Relaxed point defects in LuRu2SiC (Cmcm)

Each is one defect in a periodic cell, named by the atoms that it adds and removes. Nearby atoms may have rearranged, and its site needn't be the most stable one. Unless it was free, the lattice is the bulk crystal's, which may come from another functional.

One interstitial H atom (C8HLu8Ru16Si8), relaxed in r2SCAN with the lattice free:
41
Lattice="5.5615 5.5601 0.0095 1.8518 -5.5462 7.0778 1.8516 -5.5698 -7.0966" pbc="T T T"
Si 3.676 -2.946 -5.34
Lu 5.538 -0.486 -5.33
Ru 5.536 -3.737 -3.989
Ru 1.835 -3.718 -3.947
C 5.53 -5.542 -3.578
C 7.394 0.032 -3.558
Ru 3.68 -1.78 -3.176
Ru 7.393 -1.78 -3.175
Si 5.538 -2.606 -1.882
Si 3.664 -8.111 -1.79
Lu 3.678 -5.026 -1.802
Lu 7.392 -5.014 -1.788
Si 1.845 -2.543 -1.783
Lu 5.539 0.56 -1.801
Ru 5.535 -7.344 -0.426
Ru 3.734 -1.757 -0.39
Ru 7.339 -1.748 -0.39
Ru 5.536 3.794 -0.407
C 1.858 -5.49 -0.019
C 5.536 -5.542 -0.03
C 9.239 -5.515 -0.023
H 5.538 -1.728 -0.022
C 3.656 0.065 -0.024
Ru 3.668 -9.264 0.362
Ru 1.842 -3.693 0.372
Ru 5.536 -3.738 0.363
Ru 3.687 1.858 0.365
Lu 3.683 -6.03 1.742
Lu 1.827 -0.467 1.744
Si 3.678 -2.943 1.772
Si 7.394 -2.942 1.766
Lu 5.542 -0.436 1.808
Si 5.541 2.636 1.754
Ru 1.823 -3.704 3.139
Ru 5.539 -3.703 3.13
C 5.535 -5.516 3.515
C 7.391 0.045 3.533
Ru 3.669 -1.774 3.922
Ru 7.403 -1.766 3.917
Lu 3.68 -5.006 5.285
Si 5.542 -2.532 5.28
